Relaxed point defects in ZrSi2O6 (P-31m)

Each is one defect in a periodic cell, named by the atoms that it adds and removes. Nearby atoms may have rearranged, and its site needn't be the most stable one. Unless it was free, the lattice is the bulk crystal's, which may come from another functional.

O in place of one Si atom (O73Si23Zr12, charge -5, atomic moments summing to 0.9 μB), loosely relaxed in r2SCAN:
108
Lattice="9.2842 0 -4.547 -4.6421 8.0403 -4.547 4.6421 8.0403 4.547" pbc="T T T"
Si 4.662 5.344 -6.784
Si 6.97 6.667 -6.765
Si 2.353 9.332 -6.788
Si 6.951 9.363 -6.808
O 7.84 2.589 -5.859
O 3.153 5.425 -5.865
O 7.826 5.432 -5.853
O 2.91 7.9 -5.874
O 0.744 9.422 -5.854
O 7.838 10.573 -5.86
O 5.312 4.02 -5.795
O 0.83 6.527 -5.838
O 5.477 6.587 -5.825
O -1.707 8.021 -5.835
O 7.703 7.974 -5.83
O 5.412 12.265 -5.799
O 7.835 13.526 -5.833
O 5.662 9.346 -5.722
O 3.022 10.226 -5.512
Zr 0.005 8.018 -4.555
Zr 4.559 8.24 -4.638
Zr 6.919 12.016 -4.625
Zr 9.313 0.138 -4.456
Zr 2.364 4.027 -4.546
Zr 9.302 8.004 -4.522
Zr 7.191 4.003 -4.325
O 9.202 4.11 -3.928
O 8.306 1.318 -3.326
O 4.001 4.004 -3.26
O 1.464 5.514 -3.334
O -0.853 6.553 -3.263
O 3.775 6.579 -3.27
O 6.34 8.054 -3.259
O 8.468 9.499 -3.25
O 8.451 14.594 -3.262
O 6.128 2.54 -3.191
O 6.079 5.527 -3.231
O 8.45 6.495 -3.165
O -2.919 7.977 -3.21
O 1.696 8.047 -3.238
O -0.742 9.403 -3.218
O 1.49 10.597 -3.213
O 6.109 10.604 -3.232
O 4.001 12.035 -3.218
O 8.694 12.052 -3.24
O 6.104 13.472 -3.249
O 3.808 9.49 -3.135
Si 9.351 5.068 -2.52
Si 4.625 2.659 -2.263
Si -0.008 5.343 -2.346
Si 4.601 5.37 -2.277
Si 2.336 6.682 -2.285
Si 6.961 9.399 -2.297
Si -0.001 10.713 -2.317
Si 4.63 13.369 -2.25
Si 2.284 14.694 -2.259
Si 6.949 14.682 -2.325
O 7.851 4.245 -2.206
Si 6.92 6.745 -2.246
Si 11.635 6.735 -2.213
Si 2.305 9.384 -2.235
Si 11.611 9.397 -2.227
Si 4.635 10.717 -2.22
Si 9.315 10.747 -2.225
O 0.728 3.999 -1.564
O 0.847 1.475 -1.363
O 3.133 2.556 -1.337
O 5.265 4.015 -1.294
O 3.132 5.455 -1.32
O 0.838 6.547 -1.317
O 5.378 6.656 -1.318
O 10.2 6.707 -1.252
O 2.931 8.028 -1.261
O 7.578 8.118 -1.31
O 12.301 8.075 -1.293
O 5.486 9.503 -1.277
O 10.132 9.504 -1.265
O 7.802 10.624 -1.31
O 0.614 12.033 -1.298
O 5.289 12.043 -1.275
O 3.156 13.48 -1.265
O 0.843 14.593 -1.281
O 0.847 9.482 -1.249
O 3.151 10.61 -1.239
O 7.598 5.787 -0.957
Zr 7.093 3.908 -0.168
Zr 2.077 3.921 0.045
Zr 9.258 7.916 -0.024
Zr 4.633 8.027 0.006
Zr 2.225 12.075 0.006
O 1.716 2.4 1.157
O 6.117 10.542 1.185
O 3.966 12.047 1.206
O 3.974 4.007 1.29
O 6.118 5.44 1.31
O 1.577 5.57 1.316
O 3.826 6.615 1.311
O 6.336 8.008 1.282
O 10.887 7.982 1.309
O 1.698 8.072 1.32
O 3.784 9.494 1.277
O 8.439 9.488 1.273
O 1.497 10.604 1.326
O 1.495 13.502 1.328
O 8.433 6.557 1.361
Si 4.645 5.345 2.245
Si 6.976 9.365 2.24
Si 4.641 10.712 2.177

Zr in place of one O atom (O71Si24Zr13, charge +2), loosely relaxed in r2SCAN:
108
Lattice="9.2842 0 -4.547 -4.6421 8.0403 -4.547 4.6421 8.0403 4.547" pbc="T T T"
Si 4.651 5.4 -6.807
Si 2.298 9.414 -6.763
Si 6.916 9.301 -6.748
Si 4.654 10.748 -6.746
Si 6.995 6.719 -6.464
O 5.315 4.051 -5.869
O 0.834 6.57 -5.899
O 0.826 9.55 -5.873
O 7.803 10.57 -5.884
O 7.831 2.452 -5.771
O 3.159 5.49 -5.842
O 2.874 8.051 -5.786
O 5.456 9.483 -5.786
O 3.156 10.614 -5.767
O 5.29 12.071 -5.809
O 7.815 13.518 -5.844
O 7.827 5.455 -5.712
O 5.458 6.587 -5.738
O 7.581 8.064 -5.616
Zr 0.278 8.059 -4.571
Zr 2.322 4.046 -4.547
Zr 6.938 3.99 -4.481
Zr 9.326 8.043 -4.496
Zr 4.584 8.066 -4.465
Zr 6.999 12.037 -4.545
Zr -2.4 7.432 -4.375
O 4.009 4.054 -3.271
O -0.947 9.327 -3.325
O 8.43 9.543 -3.258
O 1.437 10.544 -3.268
O 8.689 12.114 -3.267
O 6.139 13.507 -3.274
O 6.12 2.572 -3.24
O 8.633 4.017 -3.207
O 1.455 5.476 -3.223
O 6.125 5.479 -3.237
O -3.115 5.616 -3.226
O 3.792 6.579 -3.205
O 8.432 6.593 -3.237
O 1.754 8.014 -3.184
O 6.291 8.057 -3.219
O 3.787 9.518 -3.2
O 6.103 10.629 -3.241
O 3.962 12.065 -3.209
O 8.466 14.668 -3.211
O 8.401 1.543 -3.135
O -0.838 6.627 -3.095
Si 4.62 2.713 -2.31
Si 4.643 5.368 -2.251
Si 9.263 5.361 -2.265
Si 6.959 6.714 -2.266
Si 6.955 9.404 -2.27
Si -0.013 10.705 -2.276
Si 4.643 10.739 -2.25
Si 9.272 10.757 -2.278
Si -0.002 13.402 -2.269
Si 4.646 13.398 -2.304
Si 6.967 14.736 -2.289
Si -0.005 2.656 -2.241
Si 0.005 5.341 -2.208
Si 2.326 6.668 -2.204
Si 2.312 9.377 -2.236
O 3.118 0.072 -1.53
O 3.151 2.58 -1.353
O 12.126 7.988 -1.392
O 0.907 1.371 -1.269
O 0.628 3.979 -1.261
O 5.272 4.023 -1.301
O 3.163 5.456 -1.26
O 7.79 5.481 -1.282
O 5.484 6.592 -1.281
O 10.113 6.58 -1.326
O 7.615 8.066 -1.301
O 0.812 9.493 -1.308
O 5.481 9.526 -1.274
O 10.115 9.518 -1.324
O 3.139 10.609 -1.264
O 7.797 10.654 -1.311
O 0.649 12.073 -1.299
O 5.243 12.089 -1.271
O 3.115 13.621 -1.27
O 0.883 14.703 -1.349
O 0.851 6.558 -1.243
O 2.944 8.047 -1.242
Zr 9.295 8.058 -0.056
Zr 2.319 3.953 0.014
Zr 6.946 4.018 -0.016
Zr 4.615 8.04 -0.019
Zr 13.476 8.24 0.027
Zr 2.339 12.009 0.001
O 8.454 6.537 1.21
O 1.69 8.036 1.247
O 6.347 8.061 1.194
O 8.449 9.567 1.196
O 1.448 2.504 1.32
O 4.003 3.979 1.294
O 1.465 5.441 1.284
O 6.095 5.469 1.258
O 3.8 6.556 1.283
O 11.038 8.066 1.253
O 3.797 9.498 1.312
O 1.483 10.615 1.285
O 6.079 10.618 1.291
O 3.953 12.07 1.368
Si 6.967 6.701 2.062
Si 2.3 6.644 2.216
Si 2.295 9.376 2.232
Si 6.974 9.421 2.168

Zr in place of one O atom (O71Si24Zr13, charge +4), loosely relaxed in r2SCAN:
108
Lattice="9.2842 0 -4.547 -4.6421 8.0403 -4.547 4.6421 8.0403 4.547" pbc="T T T"
Si 4.668 5.343 -6.773
Si 2.314 9.358 -6.816
Si 4.608 10.719 -6.794
Si 6.977 6.695 -6.728
Si 6.87 9.303 -6.392
O 7.839 5.479 -5.869
O -1.552 7.996 -5.939
O 0.811 9.447 -5.875
O 5.29 12.048 -5.862
O 7.803 2.547 -5.831
O 5.294 4.026 -5.83
O 3.159 5.459 -5.811
O 5.476 6.625 -5.826
O 2.82 7.989 -5.765
O 7.828 10.547 -5.825
O 3.13 10.581 -5.84
O 7.802 13.619 -5.782
O 7.57 7.981 -5.653
O 5.396 9.53 -5.697
Zr 0.472 7.842 -4.557
Zr 6.954 4.011 -4.525
Zr 9.322 8.047 -4.489
Zr 6.96 12.042 -4.51
Zr 4.57 7.994 -4.434
Zr -2.288 8.961 -4.352
O -0.677 9.474 -3.36
O 6.132 2.537 -3.254
O 8.646 3.978 -3.258
O 1.416 5.599 -3.304
O 8.414 6.554 -3.262
O -0.962 6.813 -3.325
O 4.004 12.015 -3.274
O 6.13 13.484 -3.301
O 8.486 1.385 -3.2
O 3.965 3.993 -3.213
O 6.098 5.449 -3.247
O 3.784 6.548 -3.207
O 6.283 8.028 -3.226
O 1.809 8.085 -3.157
O 3.819 9.487 -3.178
O 8.425 9.498 -3.249
O 1.524 10.634 -3.206
O 6.133 10.599 -3.239
O 8.651 12.077 -3.235
O 8.444 14.568 -3.178
Si 4.612 13.343 -2.35
Si -0.03 2.684 -2.261
Si 4.652 2.662 -2.279
Si 4.648 5.322 -2.259
Si 9.236 5.336 -2.269
Si 6.946 6.683 -2.275
Si 6.956 9.369 -2.265
Si 0.037 10.731 -2.265
Si 9.265 10.731 -2.276
Si 6.958 14.676 -2.287
Si 0.025 5.338 -2.243
Si 2.338 6.712 -2.203
Si 2.356 9.436 -2.177
Si 4.66 10.713 -2.246
Si -0.02 13.419 -2.237
O 12.077 8.065 -1.375
O 5.477 14.529 -1.399
O 3.081 2.493 -1.27
O 0.667 3.993 -1.3
O 5.239 3.973 -1.27
O 3.153 5.477 -1.282
O 7.782 5.451 -1.302
O 0.834 6.577 -1.295
O 5.472 6.55 -1.28
O 10.091 6.575 -1.331
O 7.6 8.026 -1.297
O 0.839 9.505 -1.286
O 5.499 9.497 -1.264
O 10.104 9.511 -1.326
O 7.796 10.612 -1.288
O 0.602 12.085 -1.262
O 5.288 12.062 -1.314
O 3.156 13.502 -1.334
O 0.84 1.351 -1.21
O 2.962 8.04 -1.214
O 3.184 10.63 -1.234
O 0.849 14.699 -1.249
Zr 9.279 8.012 -0.064
Zr 6.949 4.02 0.007
Zr 2.337 4.169 0.025
Zr 13.431 7.869 -0.049
Zr 4.643 8.032 -0.012
Zr 6.959 12.047 -0.034
Zr 2.313 12.122 0.002
O 8.432 6.537 1.232
O 1.678 8.049 1.25
O 11.071 7.997 1.221
O 8.454 9.521 1.242
O 1.5 2.524 1.303
O 3.965 4.005 1.343
O 1.439 5.481 1.284
O 6.075 5.48 1.319
O 3.766 6.569 1.303
O 6.347 8.019 1.275
O 3.802 9.495 1.325
O 1.462 10.635 1.269
O 6.074 10.582 1.3
O 4.008 12.101 1.3
O 1.483 13.603 1.317
Si 6.981 9.38 2.061
Si 2.266 6.687 2.22
Si 6.968 6.657 2.232
Si 2.276 9.442 2.208

Zr in place of one O atom (O71Si24Zr13, charge +6), loosely relaxed in r2SCAN:
108
Lattice="9.2842 0 -4.547 -4.6421 8.0403 -4.547 4.6421 8.0403 4.547" pbc="T T T"
Si 4.658 5.306 -6.778
Si 2.333 6.652 -6.778
Si 2.352 9.332 -6.805
Si 4.606 10.685 -6.765
Si 6.972 6.6 -6.744
Si 7.03 9.597 -6.326
O -1.565 8.067 -6.029
O 0.837 6.524 -5.874
O 5.5 6.644 -5.897
O 7.513 8.072 -5.881
O 0.817 9.44 -5.87
O 5.291 12.024 -5.857
O 7.774 2.528 -5.829
O 5.287 4.012 -5.806
O 3.162 5.453 -5.782
O 2.864 7.991 -5.763
O 3.148 10.549 -5.822
O 7.827 13.674 -5.753
O 5.488 9.52 -5.711
O 7.941 10.715 -5.632
Zr 0.365 7.899 -4.57
Zr 6.948 3.961 -4.519
Zr 9.256 8.038 -4.503
Zr -2.353 9.035 -4.454
Zr 2.326 12.07 -4.529
Zr 4.602 8.014 -4.45
Zr 6.899 12.149 -4.442
O -1.557 7.229 -3.606
O 8.658 3.924 -3.261
O 6.097 5.439 -3.276
O 1.369 5.572 -3.271
O 8.418 6.513 -3.294
O 3.767 6.551 -3.256
O 6.316 8.016 -3.257
O 4.008 12.034 -3.261
O 8.536 1.335 -3.188
O 6.177 2.536 -3.235
O 3.965 3.979 -3.205
O 1.733 8.079 -3.187
O 3.808 9.483 -3.213
O 8.422 9.474 -3.247
O -0.842 9.586 -3.17
O 1.501 10.623 -3.213
O 6.131 10.605 -3.24
O 8.614 12.057 -3.21
O 6.103 13.54 -3.233
O 8.439 14.537 -3.17
O -3.088 10.464 -3.118
Si 4.699 2.67 -2.3
Si 4.651 5.333 -2.3
Si 9.233 5.288 -2.297
Si 2.326 6.728 -2.251
Si 6.953 6.668 -2.287
Si 6.956 9.358 -2.27
Si 4.66 10.708 -2.261
Si 9.249 10.721 -2.279
Si 4.595 13.365 -2.302
Si 2.348 9.422 -2.202
Si 0.106 10.787 -2.184
Si 0.014 13.451 -2.196
Si 0.174 5.17 -2.078
O -1.352 5.527 -1.372
O 10.089 6.524 -1.365
O 12.006 8.054 -1.421
O 5.208 3.972 -1.252
O 7.779 5.425 -1.324
O 3.154 5.498 -1.325
O 5.469 6.547 -1.313
O 0.845 6.56 -1.289
O 2.963 8.034 -1.271
O 7.61 8.004 -1.307
O 0.857 9.508 -1.263
O 5.496 9.484 -1.281
O 10.083 9.499 -1.342
O 3.193 10.607 -1.257
O 7.78 10.598 -1.284
O 5.266 12.066 -1.289
O 3.158 13.547 -1.301
O 0.845 14.739 -1.265
O 3.075 2.428 -1.229
O 0.738 3.885 -1.175
O 0.702 12.136 -1.231
O 0.712 1.306 -1.132
Zr 13.337 7.811 -0.096
Zr 9.311 7.963 -0.107
Zr 2.527 4.234 0.045
Zr 4.623 8.026 -0.045
Zr 6.953 12.028 -0.045
Zr 2.392 12.07 0.025
O 8.44 6.546 1.244
O 1.637 8.024 1.189
O 6.344 8.013 1.226
O 11.092 7.998 1.228
O 8.526 9.544 1.189
O 1.454 5.418 1.268
O 6.086 5.486 1.316
O 3.751 6.537 1.27
O 3.784 9.474 1.319
O 6.091 10.543 1.349
O 1.444 10.635 1.262
O 1.486 13.495 1.34
O 4.005 4.034 1.43
O 4.07 12.066 1.388
Si 7.072 9.337 1.942
Si 2.249 6.67 2.171
Si 6.969 6.663 2.216
Si 2.241 9.432 2.175
Si 4.618 10.633 2.338

Zr in place of one O atom (O71Si24Zr13, charge -2), loosely relaxed in r2SCAN:
108
Lattice="9.2842 0 -4.547 -4.6421 8.0403 -4.547 4.6421 8.0403 4.547" pbc="T T T"
Si 4.601 5.339 -6.766
Si 4.656 10.728 -6.812
Si 6.955 6.772 -6.446
O 0.827 6.575 -5.903
O 5.474 9.455 -5.884
O 0.849 9.565 -5.87
O 7.782 10.617 -5.86
O 7.809 13.527 -5.857
O 7.802 2.55 -5.84
O 5.211 3.983 -5.766
O 3.13 5.487 -5.813
O 2.922 8.053 -5.826
O 3.178 10.609 -5.811
O 5.29 12.051 -5.845
O 7.835 5.492 -5.736
O 5.438 6.552 -5.697
O 7.604 8.1 -5.635
Zr 2.318 12.018 -4.563
Zr 7.003 12.035 -4.565
Zr 9.16 0.13 -4.526
Zr 2.314 4.037 -4.545
Zr 6.948 3.979 -4.529
Zr 0.063 8.055 -4.535
Zr 4.585 8.1 -4.514
Zr -2.358 6.841 -4.351
O 6.118 2.58 -3.257
O 6.11 10.594 -3.26
O 4.013 12.058 -3.279
O 6.132 13.516 -3.284
O 8.398 1.528 -3.202
O 4.007 4.041 -3.248
O 8.644 4.025 -3.24
O 1.548 5.453 -3.2
O 6.142 5.465 -3.24
O 3.83 6.592 -3.227
O 8.451 6.592 -3.244
O 1.759 8.039 -3.199
O 6.301 8.033 -3.238
O -0.807 9.534 -3.215
O 3.803 9.521 -3.248
O 8.43 9.488 -3.235
O 1.483 10.606 -3.244
O 8.58 12.033 -3.2
O 8.441 14.619 -3.191
O -0.611 6.644 -3.086
O 10.676 13.305 -3.121
Si -2.325 9.285 -2.375
Si 6.944 1.361 -2.252
Si 4.634 2.697 -2.285
Si 4.663 5.37 -2.27
Si 9.276 5.358 -2.271
Si 6.973 6.702 -2.275
Si 2.327 9.395 -2.255
Si 6.95 9.37 -2.277
Si -0.011 10.74 -2.255
Si 4.641 10.735 -2.267
Si 9.261 10.71 -2.253
Si 4.654 13.406 -2.331
Si 6.952 14.745 -2.285
Si 0.052 5.364 -2.21
Si 2.354 6.704 -2.246
O 2.987 0.023 -1.482
O 0.845 1.468 -1.373
O 12.2 8.022 -1.357
O 3.14 13.549 -1.437
O 0.828 14.678 -1.441
O 3.152 2.573 -1.323
O 0.645 4.006 -1.266
O 5.283 4.032 -1.302
O 3.204 5.484 -1.276
O 7.802 5.465 -1.301
O 5.496 6.596 -1.297
O 10.118 6.579 -1.306
O 7.612 8.036 -1.306
O 2.971 8.054 -1.265
O 0.853 9.524 -1.275
O 5.479 9.5 -1.301
O 10.123 9.493 -1.283
O 3.183 10.591 -1.313
O 7.776 10.583 -1.284
O 0.621 12.094 -1.321
O 5.27 12.076 -1.309
O 0.925 6.55 -1.205
Zr 2.337 4.019 -0.002
Zr 0.072 8.065 0.023
Zr 4.609 8.055 -0.022
Zr 9.31 8.067 -0.028
Zr 2.315 12.074 0.03
O 6.098 5.481 1.191
O 8.457 6.565 1.166
O 6.339 8.074 1.161
O 8.447 9.541 1.245
O 1.46 2.541 1.257
O 4.004 4.029 1.277
O 1.477 5.459 1.305
O 3.777 6.572 1.253
O 1.686 8.031 1.288
O 10.981 8.061 1.281
O 3.781 9.522 1.271
O 1.433 10.566 1.325
O 6.111 10.626 1.258
O 4.027 12.096 1.345
Si 6.966 6.718 2.033
Si 4.635 5.372 2.237
Si 6.955 9.411 2.21
Si 2.318 6.686 2.264
Si 2.309 9.38 2.259
Si 4.637 10.731 2.26

Zr in place of one O atom (O71Si24Zr13, charge +3, atomic moments summing to 0.7 μB), loosely relaxed in r2SCAN:
108
Lattice="9.2842 0 -4.547 -4.6421 8.0403 -4.547 4.6421 8.0403 4.547" pbc="T T T"
Si 2.324 6.732 -6.834
Si 4.65 10.744 -6.762
Si 6.993 9.451 -6.692
Si 6.906 6.887 -6.322
O 3.139 5.506 -5.857
O 0.819 6.619 -5.866
O 0.82 9.584 -5.907
O 7.807 13.507 -5.859
O 7.814 2.48 -5.786
O 5.275 4.023 -5.847
O 7.817 5.572 -5.847
O -1.634 8.068 -5.846
O 2.839 8.086 -5.772
O 5.476 9.461 -5.825
O 3.154 10.622 -5.794
O 7.833 10.662 -5.832
O 5.287 12.055 -5.833
O 5.413 6.542 -5.71
O 7.592 8.18 -5.576
Zr 8.914 0.291 -4.597
Zr 2.32 4.036 -4.547
Zr 6.952 4.033 -4.517
Zr 0.389 8.174 -4.546
Zr 6.956 12.112 -4.519
Zr 4.558 8.073 -4.448
Zr -2.434 6.923 -4.306
O -0.618 6.649 -3.396
O 6.124 2.607 -3.277
O 4.005 4.054 -3.264
O 8.431 6.587 -3.254
O 1.449 10.504 -3.3
O 6.12 10.616 -3.258
O 6.115 13.562 -3.257
O 8.407 1.537 -3.154
O 8.649 4.012 -3.239
O 1.535 5.453 -3.216
O 6.136 5.473 -3.239
O 3.818 6.582 -3.193
O 1.799 8.007 -3.176
O 6.28 8.038 -3.229
O -0.885 9.386 -3.21
O 3.8 9.521 -3.233
O 8.434 9.489 -3.226
O 3.985 12.082 -3.227
O 8.597 12.05 -3.23
O 8.497 14.694 -3.222
Si 2.324 1.379 -2.3
Si 6.936 1.399 -2.263
Si 4.613 2.73 -2.323
Si 0.018 5.39 -2.31
Si 9.268 5.358 -2.276
Si 6.961 6.708 -2.266
Si 6.949 9.38 -2.274
Si 11.57 9.37 -2.275
Si 0.008 10.719 -2.284
Si 4.675 10.75 -2.281
Si 4.637 13.415 -2.261
Si 9.251 13.386 -2.28
Si 4.659 5.362 -2.247
Si 2.356 6.654 -2.191
Si 2.347 9.373 -2.233
Si 9.233 10.717 -2.234
O 12.145 7.991 -1.362
O 0.851 1.458 -1.311
O 3.15 2.587 -1.322
O 0.592 4.033 -1.296
O 5.286 4.023 -1.306
O 7.803 5.475 -1.289
O 0.844 6.59 -1.294
O 5.492 6.583 -1.275
O 10.115 6.57 -1.318
O 7.595 8.04 -1.29
O 0.873 9.537 -1.265
O 5.477 9.517 -1.293
O 10.109 9.489 -1.279
O 3.195 10.584 -1.316
O 7.781 10.603 -1.277
O 0.671 12.077 -1.34
O 5.262 12.096 -1.285
O 3.073 13.546 -1.272
O 0.811 14.691 -1.343
O 3.18 5.454 -1.243
O 2.968 8.04 -1.234
Zr 2.291 3.983 -0.012
Zr 6.96 4.03 -0.022
Zr 4.65 8.047 -0.013
Zr 9.276 8.042 -0.032
Zr 2.289 11.801 0.001
Zr 0.091 8.041 0.073
O 6.083 5.486 1.249
O 1.404 13.369 1.197
O 1.47 2.467 1.31
O 3.999 3.984 1.272
O 1.461 5.455 1.275
O 3.789 6.572 1.279
O 8.436 6.566 1.278
O 1.696 8.032 1.283
O 6.354 8.069 1.268
O 11.024 8.089 1.258
O 3.756 9.533 1.283
O 8.44 9.519 1.274
O 1.424 10.562 1.33
O 6.092 10.618 1.283
O 3.953 12.096 1.309
Si 6.943 6.692 2.089
Si 4.616 5.349 2.249
Si 2.304 6.642 2.23
Si 4.628 10.741 2.26

Zr in place of one O atom (O71Si24Zr13, charge +1, atomic moments summing to 2.3 μB), loosely relaxed in r2SCAN:
108
Lattice="9.2842 0 -4.547 -4.6421 8.0403 -4.547 4.6421 8.0403 4.547" pbc="T T T"
Si 4.615 5.362 -6.774
Si 2.319 6.723 -6.827
Si 6.971 9.344 -6.784
Si 4.661 10.737 -6.783
Si 6.958 6.793 -6.416
O 0.819 6.605 -5.884
O 0.842 9.568 -5.868
O 7.808 2.513 -5.806
O 5.248 4.012 -5.796
O 3.138 5.505 -5.828
O 2.909 8.066 -5.814
O 5.474 9.459 -5.845
O 3.174 10.61 -5.8
O 7.794 10.622 -5.839
O 5.293 12.057 -5.832
O 7.809 13.526 -5.848
O 7.822 5.505 -5.738
O 5.442 6.571 -5.706
O 7.607 8.111 -5.613
Zr 9.001 0.203 -4.557
Zr 2.32 12.034 -4.564
Zr 2.318 4.047 -4.542
Zr 6.94 4 -4.501
Zr 0.169 8.12 -4.535
Zr 4.571 8.088 -4.477
Zr 6.984 12.064 -4.537
Zr -2.4 6.92 -4.376
O 1.463 10.581 -3.251
O 6.109 10.615 -3.251
O 6.136 13.537 -3.265
O 8.401 1.535 -3.185
O 6.117 2.586 -3.25
O 3.999 4.047 -3.248
O 8.646 4.018 -3.231
O 1.5 5.464 -3.207
O 6.129 5.472 -3.233
O 3.804 6.587 -3.213
O 8.441 6.595 -3.24
O 1.748 8.035 -3.197
O 6.291 8.044 -3.23
O -0.846 9.469 -3.202
O 3.791 9.527 -3.229
O 8.43 9.508 -3.231
O 3.996 12.075 -3.245
O 8.617 12.07 -3.217
O 8.478 14.664 -3.208
O -0.72 6.605 -3.148
Si 4.621 2.711 -2.292
Si 4.648 5.371 -2.253
Si 9.268 5.361 -2.267
Si 6.963 6.709 -2.267
Si 6.947 9.384 -2.27
Si 11.58 9.387 -2.288
Si -0.008 10.729 -2.256
Si 4.648 10.747 -2.262
Si 4.653 13.416 -2.303
Si 6.941 1.374 -2.242
Si 0.025 5.356 -2.216
Si 2.331 6.687 -2.227
Si 2.321 9.39 -2.246
Si 9.25 10.731 -2.246
O 2.988 0.029 -1.458
O 12.171 8.015 -1.35
O 3.129 13.571 -1.356
O 0.824 14.684 -1.406
O 0.844 1.44 -1.343
O 3.146 2.569 -1.32
O 0.625 4.002 -1.266
O 5.273 4.03 -1.293
O 3.174 5.473 -1.261
O 7.796 5.471 -1.291
O 5.484 6.597 -1.286
O 10.119 6.579 -1.308
O 2.949 8.05 -1.257
O 7.607 8.047 -1.297
O 0.85 9.528 -1.266
O 5.474 9.514 -1.29
O 10.118 9.504 -1.29
O 3.172 10.596 -1.293
O 7.778 10.611 -1.282
O 0.644 12.094 -1.309
O 5.262 12.093 -1.288
O 0.869 6.569 -1.238
Zr 2.325 3.997 0.004
Zr 4.604 8.052 -0.029
Zr 9.295 8.068 -0.039
Zr 2.315 11.966 0.023
Zr 0.076 8.062 0.057
O 6.092 5.48 1.218
O 8.454 6.564 1.197
O 6.334 8.078 1.175
O 8.443 9.541 1.249
O 1.466 2.494 1.287
O 3.997 4.007 1.292
O 1.468 5.455 1.294
O 3.78 6.571 1.271
O 1.694 8.034 1.29
O 11.005 8.074 1.271
O 3.77 9.522 1.285
O 1.439 10.583 1.318
O 6.094 10.631 1.274
O 3.977 12.088 1.349
O 1.441 13.41 1.392
Si 6.959 6.72 2.015
Si 4.626 5.363 2.247
Si 2.307 6.662 2.248
Si 6.952 9.418 2.204
Si 4.629 10.725 2.272

Zr in place of one O atom (O71Si24Zr13, charge +5, atomic moments summing to 0.6 μB), loosely relaxed in r2SCAN:
108
Lattice="9.2842 0 -4.547 -4.6421 8.0403 -4.547 4.6421 8.0403 4.547" pbc="T T T"
Si 4.651 5.313 -6.768
Si 2.319 6.66 -6.777
Si 2.32 9.352 -6.803
Si 4.591 10.693 -6.775
Si 6.978 6.594 -6.745
Si 6.994 9.605 -6.343
O -1.551 8.041 -6.025
O 0.829 6.511 -5.872
O 5.5 6.623 -5.874
O 7.483 8.077 -5.897
O 0.802 9.454 -5.861
O 5.294 12.027 -5.86
O 7.802 2.533 -5.836
O 5.288 4.013 -5.809
O 3.159 5.465 -5.774
O 3.128 10.572 -5.821
O 7.835 13.653 -5.76
O 2.838 8.004 -5.747
O 5.46 9.525 -5.715
O 7.926 10.707 -5.642
Zr 0.394 7.906 -4.565
Zr 6.942 3.941 -4.51
Zr 4.601 7.998 -4.451
Zr 9.264 8.039 -4.502
Zr 6.909 12.162 -4.454
Zr -2.364 8.874 -4.41
O -1.391 7.118 -3.567
O 8.659 3.948 -3.261
O 6.102 5.436 -3.268
O 1.383 5.571 -3.261
O 8.426 6.528 -3.288
O 6.318 8.015 -3.264
O 4.012 12.025 -3.273
O 8.474 1.381 -3.185
O 6.13 2.542 -3.232
O 3.955 3.995 -3.205
O 3.773 6.554 -3.23
O 1.749 8.072 -3.167
O 3.811 9.477 -3.213
O 8.429 9.476 -3.249
O -0.859 9.566 -3.172
O 1.496 10.611 -3.22
O 6.138 10.604 -3.249
O 8.619 12.061 -3.21
O 6.106 13.535 -3.232
O 8.426 14.543 -3.153
O -3.104 10.459 -3.14
Si 4.637 2.664 -2.278
Si 4.65 5.329 -2.283
Si 9.254 5.308 -2.292
Si 6.957 6.668 -2.287
Si 6.958 9.361 -2.275
Si 4.664 10.705 -2.27
Si 9.26 10.721 -2.281
Si 4.597 13.356 -2.309
Si 2.331 6.719 -2.225
Si 2.35 9.42 -2.198
Si 0.091 10.776 -2.198
Si 0.017 13.452 -2.205
Si 0.157 5.19 -2.09
O 12.075 8.073 -1.425
O 0.811 1.322 -1.275
O 3.069 2.452 -1.253
O 5.206 3.975 -1.252
O 7.79 5.433 -1.322
O -1.363 5.517 -1.35
O 3.149 5.488 -1.296
O 5.476 6.547 -1.308
O 10.102 6.546 -1.348
O 0.835 6.566 -1.286
O 2.963 8.036 -1.251
O 7.609 8.009 -1.314
O 0.851 9.508 -1.264
O 5.497 9.482 -1.293
O 10.1 9.503 -1.335
O 3.19 10.613 -1.265
O 7.789 10.597 -1.29
O 5.271 12.058 -1.3
O 3.155 13.524 -1.324
O 0.871 14.718 -1.275
O 0.725 3.897 -1.2
O 0.695 12.124 -1.243
Zr 9.295 7.998 -0.081
Zr 6.96 4.033 0.01
Zr 2.495 4.162 0.043
Zr 13.417 7.831 -0.039
Zr 4.635 8.025 -0.032
Zr 6.958 12.024 -0.042
Zr 2.384 12.078 0.015
O 8.446 6.536 1.234
O 1.635 8.029 1.203
O 6.352 8.012 1.217
O 8.47 9.54 1.211
O 1.472 5.428 1.278
O 6.088 5.481 1.303
O 3.769 6.555 1.281
O 11.057 8.002 1.252
O 3.782 9.498 1.284
O 1.453 10.637 1.269
O 6.078 10.577 1.289
O 1.475 13.516 1.334
O 4.003 4.03 1.416
O 4.053 12.092 1.37
Si 6.994 9.364 2.01
Si 2.272 6.687 2.195
Si 6.974 6.662 2.204
Si 2.263 9.426 2.184
Si 4.626 10.652 2.303
